Relaxed structures: I4/mcm Fe2B(001) on I4/m XeIF7(001)

2 cells of Fe2B(001) on 1 of XeIF7(001), with [110] along [100]; the film is strained by +3.2% and +3.2% in the plane and −3.5% along its normal. The learned potential PET-MAD placed the film on the substrate, for up to three pairs of terminations. DFT then relaxed up to 6 Å on each side of the interface, with the rest of the substrate held and the rest of the film rigid, and the same atoms of each slab alone.

The interface (24 B, 56 F, 48 Fe, 8 I and 8 Xe atoms), relaxed in r2SCAN+rVV10:
144
Lattice="7.4152 0 0 0 7.4152 0 0 0 50.4" pbc="T T F"
F 3.729 3.703 7.518
F 3.175 1.883 9.068
F 5.536 3.153 9.089
F 1.909 4.251 9.073
F 4.261 5.51 9.091
I 3.718 3.696 9.374
Xe 3.721 0 11.683
F 4.522 1.861 11.671
F 1.885 2.907 11.663
Xe 0.021 3.707 11.672
F 5.577 4.513 11.666
F 2.916 5.555 11.659
F 0.005 7.414 12.893
I 3.71 3.711 13.872
F 3.228 1.887 14.185
F 5.532 3.225 14.191
F 1.885 4.188 14.187
F 4.188 5.534 14.198
F 5.596 0.477 14.428
F 0.473 1.823 14.437
F 6.935 5.593 14.439
F 1.825 6.947 14.441
I 0 0 14.771
F 3.708 3.708 15.732
Xe 3.708 0 16.966
F 1.83 0.789 16.966
F 6.626 1.83 16.966
Xe 0 3.708 16.966
F 0.789 5.586 16.966
F 5.586 6.626 16.966
F 3.708 3.708 18.2
I 0 0 19.161
F 5.608 0.48 19.488
F 0.48 1.808 19.488
F 6.935 5.608 19.488
F 1.808 6.935 19.488
F 3.228 1.9 19.712
F 5.515 3.228 19.712
F 1.9 4.188 19.712
F 4.188 5.515 19.712
I 3.708 3.708 20.04
F 0 0 21
Xe 3.708 0 22.234
F 4.497 1.878 22.234
F 1.878 2.918 22.234
Xe 0 3.708 22.234
F 5.537 4.497 22.234
F 2.918 5.537 22.234
F 0 0 23.468
I 3.708 3.708 24.429
F 1.895 4.196 24.735
F 3.254 1.894 24.772
F 5.515 3.223 24.764
F 4.178 5.523 24.751
F 6.922 5.608 24.95
F 5.608 0.471 25.013
F 0.494 1.799 24.976
F 1.82 6.941 24.967
I 0.01 7.406 25.314
F 3.691 3.692 26.284
F 0.984 5.485 27.296
F 1.963 0.908 27.421
Xe 0.058 3.682 27.409
F 5.56 6.494 27.444
Xe 3.762 7.413 27.44
F 6.584 1.873 27.505
I 0.162 7.216 29.738
F 0.713 2.759 30.355
F 3.073 1.719 30.486
F 5.586 2.897 30.471
F 2.19 4.766 30.474
F 4.807 5.611 30.477
Fe 2.075 0.488 31.741
Fe 7.023 1.811 31.699
Fe 0.729 5.544 31.749
Fe 4.549 1.868 31.84
Fe 2.032 3.136 31.771
Fe 5.786 4.372 31.819
Fe 3.302 5.644 31.847
Fe 5.799 6.879 31.766
B 3.938 0.022 32.93
B 0.205 0.005 32.951
B 3.899 3.726 32.979
B 0.18 3.75 32.959
Fe 0.802 1.88 33.814
Fe 2.058 4.345 33.848
Fe 5.769 0.624 33.865
Fe 3.271 1.866 33.859
Fe 5.756 3.092 33.856
Fe 4.557 5.576 33.878
Fe 7.023 5.58 33.873
Fe 2.07 6.825 33.851
B 0.213 0.019 34.886
B 3.914 0.021 34.889
B 0.204 3.717 34.882
B 3.908 3.724 34.892
Fe 2.058 0.628 35.922
Fe 4.531 1.87 35.92
Fe 7.016 1.865 35.922
Fe 2.057 3.106 35.92
Fe 5.772 4.332 35.922
Fe 0.818 5.576 35.924
Fe 3.299 5.581 35.922
Fe 5.772 6.823 35.925
B 0.208 0.015 36.954
B 3.915 0.015 36.954
B 0.208 3.723 36.954
B 3.915 3.723 36.954
Fe 5.769 0.63 37.973
Fe 0.823 1.869 37.973
Fe 3.3 1.869 37.973
Fe 5.769 3.107 37.973
Fe 2.062 4.338 37.973
Fe 4.531 5.576 37.973
Fe 7.008 5.576 37.973
Fe 2.062 6.815 37.973
B 0.208 0.015 38.992
B 3.915 0.015 38.992
B 0.208 3.723 38.992
B 3.915 3.723 38.992
Fe 2.062 0.63 40.012
Fe 4.531 1.869 40.012
Fe 7.008 1.869 40.012
Fe 2.062 3.107 40.012
Fe 5.769 4.338 40.012
Fe 0.823 5.576 40.012
Fe 3.3 5.576 40.012
Fe 5.769 6.815 40.012
B 0.208 0.015 41.031
B 3.915 0.015 41.031
B 0.208 3.723 41.031
B 3.915 3.723 41.031
Fe 5.769 0.63 42.05
Fe 0.823 1.869 42.05
Fe 3.3 1.869 42.05
Fe 5.769 3.107 42.05
Fe 2.062 4.338 42.05
Fe 4.531 5.576 42.05
Fe 7.008 5.576 42.05
Fe 2.062 6.815 42.05
B 0.208 0.015 43.069
B 3.915 0.015 43.069
B 0.208 3.723 43.069
B 3.915 3.723 43.069

The strained slab of I4/mcm Fe2B(001) alone (24 B and 48 Fe atoms), relaxed in r2SCAN+rVV10:
72
Lattice="7.4152 0 0 0 7.4152 0 0 0 25.6" pbc="T T F"
Fe 2.095 0.598 7.15
Fe 4.54 1.861 7.15
Fe 7.066 1.861 7.15
Fe 2.095 3.124 7.15
Fe 5.803 4.306 7.15
Fe 0.832 5.569 7.15
Fe 3.358 5.569 7.15
Fe 5.803 6.832 7.15
B 0.241 0.007 8.162
B 3.949 0.007 8.162
B 0.241 3.715 8.162
B 3.949 3.715 8.162
Fe 5.803 0.61 9.191
Fe 0.844 1.861 9.191
Fe 3.346 1.861 9.191
Fe 5.803 3.112 9.191
Fe 2.095 4.318 9.191
Fe 4.552 5.569 9.191
Fe 7.053 5.569 9.191
Fe 2.095 6.82 9.191
B 0.241 0.007 10.221
B 3.949 0.007 10.222
B 0.241 3.715 10.222
B 3.949 3.715 10.221
Fe 2.095 0.624 11.254
Fe 4.565 1.861 11.254
Fe 7.04 1.861 11.254
Fe 2.095 3.098 11.254
Fe 5.803 4.332 11.254
Fe 0.858 5.569 11.254
Fe 3.332 5.569 11.254
Fe 5.803 6.806 11.254
B 0.241 0.007 12.29
B 3.949 0.007 12.29
B 0.241 3.715 12.29
B 3.949 3.715 12.29
Fe 5.803 0.623 13.31
Fe 0.856 1.861 13.31
Fe 3.333 1.861 13.31
Fe 5.803 3.1 13.31
Fe 2.095 4.33 13.31
Fe 4.564 5.569 13.31
Fe 7.041 5.569 13.31
Fe 2.095 6.807 13.31
B 0.241 0.007 14.329
B 3.949 0.007 14.329
B 0.241 3.715 14.329
B 3.949 3.715 14.329
Fe 2.095 0.623 15.348
Fe 4.564 1.861 15.348
Fe 7.041 1.861 15.348
Fe 2.095 3.1 15.348
Fe 5.803 4.33 15.348
Fe 0.856 5.569 15.348
Fe 3.333 5.569 15.348
Fe 5.803 6.807 15.348
B 0.241 0.007 16.368
B 3.949 0.007 16.368
B 0.241 3.715 16.368
B 3.949 3.715 16.368
Fe 5.803 0.623 17.387
Fe 0.856 1.861 17.387
Fe 3.333 1.861 17.387
Fe 5.803 3.1 17.387
Fe 2.095 4.33 17.387
Fe 4.564 5.569 17.387
Fe 7.041 5.569 17.387
Fe 2.095 6.807 17.387
B 0.241 0.007 18.406
B 3.949 0.007 18.406
B 0.241 3.715 18.406
B 3.949 3.715 18.406
